Relaxed surfaces of Ba3Lu4O9 (R3)

Miller indices refer to the conventional cell with roughly a = 6.0 Å, c = 24.7 Å. A slab's termination, or an adsorbate's site, needn't be the most stable one. Unless it was free, the lattice is the bulk crystal's, which may come from another functional.

A (01-12) slab with NH3 added as an adsorbate (6 Ba, 3 H, 8 Lu, 1 N and 18 O atoms), relaxed in r2SCAN with the first 11 atoms held:
36
Lattice="5.9994 0 0 0 8.9832 0 0 0 24.7884" pbc="T T F"
O 2.526 4.068 6.702
Ba 0.107 4.368 6.93
O 5.669 0.955 7.324
Ba 3.036 1.662 7.404
O 4.366 6.598 8.317
Lu 5.943 8.023 8.3
Lu 3.007 4.873 8.624
O 1.371 6.413 8.809
O 4.615 3.385 8.86
O 1.613 0.224 9.277
O 1.618 3.252 9.284
Lu 0.038 1.831 9.402
O 4.792 8.888 9.926
Lu 2.979 7.67 9.956
Ba 5.971 5.004 10.64
O 3.317 5.539 10.838
O 5.79 2.375 11.485
Ba 3.027 2.467 11.512
O 2.535 7.999 12.095
Ba 0.009 8.713 12.299
Lu 2.972 5.928 12.9
O 1.077 4.864 12.978
Lu 5.951 2.772 13.634
O 4.249 4.335 13.625
O 1.687 1.509 13.705
O 4.518 1.283 13.912
O 4.533 7.16 13.919
Lu 3.055 8.835 14.173
Lu 5.905 5.608 14.559
O 1.691 6.927 14.789
Ba 2.853 2.997 15.578
O 0.361 3.812 15.555
H 1.963 7.237 15.668
N 2.773 0.265 16.411
H 1.893 0.185 16.915
H 3.49 0.031 17.092

A (01-12) slab with NH3 added as an adsorbate (6 Ba, 3 H, 8 Lu, 1 N and 18 O atoms), relaxed in r2SCAN with the first 11 atoms held:
36
Lattice="5.9994 0 0 0 8.9832 0 0 0 24.7884" pbc="T T F"
O 2.526 4.068 6.702
Ba 0.107 4.368 6.93
O 5.669 0.955 7.324
Ba 3.036 1.662 7.404
O 4.366 6.598 8.317
Lu 5.943 8.023 8.3
Lu 3.007 4.873 8.624
O 1.371 6.413 8.809
O 4.615 3.385 8.86
O 1.613 0.224 9.277
O 1.618 3.252 9.284
Lu 0.03 1.82 9.407
Lu 3.001 7.677 9.938
O 4.816 8.884 9.918
Ba 5.965 4.99 10.652
O 3.308 5.568 10.824
O 5.754 2.314 11.516
Ba 2.991 2.482 11.496
O 2.653 8.101 12.062
Ba 0.036 8.71 12.319
Lu 2.993 5.932 12.914
O 1.162 4.711 12.95
O 4.273 4.317 13.578
O 1.696 1.487 13.746
Lu 5.946 2.762 13.665
O 4.598 7.145 13.887
Lu 3.034 8.755 14.111
O 4.519 1.28 14.167
Lu 0.069 5.667 14.515
O 1.733 6.976 14.574
Ba 2.922 3.097 15.427
O 0.408 3.845 15.559
H 1.714 8.059 16.076
H 1.179 0.574 16.482
N 2.014 8.977 16.465
H 2.324 8.832 17.419

A (01-12) slab (6 Ba, 8 Lu and 18 O atoms), relaxed in r2SCAN with the first 11 atoms held:
32
Lattice="5.9994 0 0 0 8.9832 0 0 0 24.7884" pbc="T T F"
O 2.526 4.068 6.702
Ba 0.107 4.368 6.93
O 5.669 0.955 7.324
Ba 3.036 1.662 7.404
O 4.366 6.598 8.317
Lu 5.943 8.023 8.3
Lu 3.007 4.873 8.624
O 1.371 6.413 8.809
O 4.615 3.385 8.86
O 1.613 0.224 9.277
O 1.618 3.252 9.284
Lu 0.029 1.819 9.411
Lu 3.005 7.68 9.921
O 4.816 8.89 9.909
Ba 5.972 4.98 10.664
O 3.302 5.575 10.813
O 5.764 2.301 11.536
Ba 2.982 2.483 11.519
O 2.68 8.146 12.035
Ba 0.025 8.716 12.317
Lu 3.011 5.913 12.901
O 1.177 4.696 12.958
O 4.262 4.296 13.558
Lu 5.921 2.75 13.711
O 1.658 1.448 13.837
O 4.62 7.131 13.834
Lu 3.007 8.721 14.052
O 4.468 1.287 14.205
Lu 0.106 5.701 14.514
O 1.778 6.985 14.533
Ba 2.895 3.152 15.435
O 0.402 3.879 15.553

A (02-27) slab (24 Ba, 32 Lu and 72 O atoms), relaxed in r2SCAN+rVV10 with the first 45 atoms held:
128
Lattice="5.9772 0 0 2.9886 20.4572 0 0 0 31.4741" pbc="T T F"
Ba 5.977 20.337 12.635
Lu 2.989 11.609 12.664
Ba 2.989 17.566 12.746
O 3.37 3.116 12.779
O 1.612 9.951 12.783
Lu 5.977 14.735 12.813
O 7.341 13.089 13.129
O 7.586 15.722 14.167
O 2.626 5.239 14.514
Lu 2.989 14.099 14.486
O 4.608 18.9 14.533
Ba 5.977 11.289 14.568
Lu 5.977 17.232 14.64
O 1.244 1.722 14.685
Ba 2.989 8.58 14.724
O 5.734 8.551 14.697
O 4.731 15.351 14.674
Ba 5.977 5.809 14.835
Lu 2.989 20.309 14.753
Lu 2.989 2.978 14.902
O 3.37 11.817 14.868
O 7.589 18.651 14.872
O 4.352 1.332 15.218
O 4.597 3.966 16.256
Lu 5.977 2.342 16.575
O 1.62 7.143 16.622
O 2.626 13.94 16.603
Lu 2.989 5.476 16.729
Ba 5.977 19.989 16.657
O 1.743 3.595 16.763
Lu 5.977 8.553 16.842
O 7.221 10.422 16.774
Ba 2.989 17.28 16.813
O 5.734 17.251 16.786
Ba 5.977 14.51 16.924
O 0.381 0.06 16.957
O 4.601 6.894 16.961
Lu 2.989 11.679 16.991
O 4.352 10.032 17.307
O 4.597 12.666 18.345
O 5.614 2.183 18.692
Ba 2.989 8.232 18.745
Lu 5.977 11.043 18.664
O 7.597 15.843 18.71
Lu 2.989 14.176 18.818
O 4.249 9.788 8.321
O 8.656 19.857 8.284
O 2.675 3.156 8.364
Ba 2.892 5.582 8.382
Lu 2.937 11.587 8.422
O 7.008 16.625 8.388
Ba 3.054 0.093 8.515
Lu 5.923 8.617 8.45
O 7.453 13.193 8.502
Lu 5.96 14.64 8.539
O 6.442 6.375 8.55
O 4.479 13.125 8.646
O 7.365 10.001 8.707
Lu 2.752 17.713 8.671
Ba 6.05 3.035 8.806
O 4.261 16.334 9.162
O 4.49 1.398 10.286
Ba 5.948 11.681 10.348
Lu 5.917 17.193 10.33
O 4.896 19.104 10.31
O 4.289 4.756 10.413
O 5.571 8.254 10.443
Ba 2.974 14.35 10.376
Lu 3.038 20.253 10.428
O 1.411 1.489 10.496
Lu 2.998 2.912 10.532
O 2.914 11.613 10.522
O 7.878 18.268 10.525
Ba 2.982 8.947 10.608
O 6.263 14.893 10.648
Lu 5.999 6.098 10.733
O 1.404 4.433 10.907
O 1.614 6.987 12.101
Lu 3.003 5.407 12.405
Ba 5.978 2.581 12.515
O 4.556 10.133 12.54
O 5.644 17.009 12.455
O 4.781 6.552 12.595
Lu 5.986 8.569 12.584
O 4.227 13.494 12.642
O 8.723 20.388 12.598
O 7.706 12.298 18.826
O 2.896 5.425 18.906
Lu 5.974 17.207 18.9
O 7.187 19.203 18.867
Ba 2.964 2.78 18.953
Ba 5.956 5.635 18.967
O 6.321 8.72 19.046
O 4.569 15.632 18.969
Lu 2.976 20.371 19.068
O 4.355 18.773 19.392
O 1.59 0.894 20.555
Lu 5.951 19.671 20.735
O 5.688 10.897 20.825
Lu 5.952 2.408 20.937
Ba 3.014 16.849 20.883
O 4.669 0.555 21.05
O 4.088 7.467 20.951
O 2.831 14.197 20.964
O 6.411 17.514 21.041
O 1.573 3.809 21.097
O 4.488 3.966 21.12
Lu 2.902 5.509 21.091
Ba 2.947 11.443 21.128
Ba 5.939 14.078 21.09
Lu 6.015 8.611 21.191
O 1.089 6.719 21.312
O 1.683 9.471 22.348
Ba 2.889 2.243 22.669
O 4.606 15.733 22.726
Lu 3.18 8.05 22.791
O 4.459 12.629 22.908
O 7.44 12.653 22.91
O 5.487 19.393 22.909
Ba 5.875 5.193 23.019
Lu 5.944 11.169 22.952
Lu 6.019 17.155 23.027
O 6.225 2.13 23.115
O 4.873 9.192 23.07
Lu 2.973 14.224 23.06
Ba 3.044 20.165 23.089
O 3.324 5.916 23.23
O 7.745 16.085 23.252
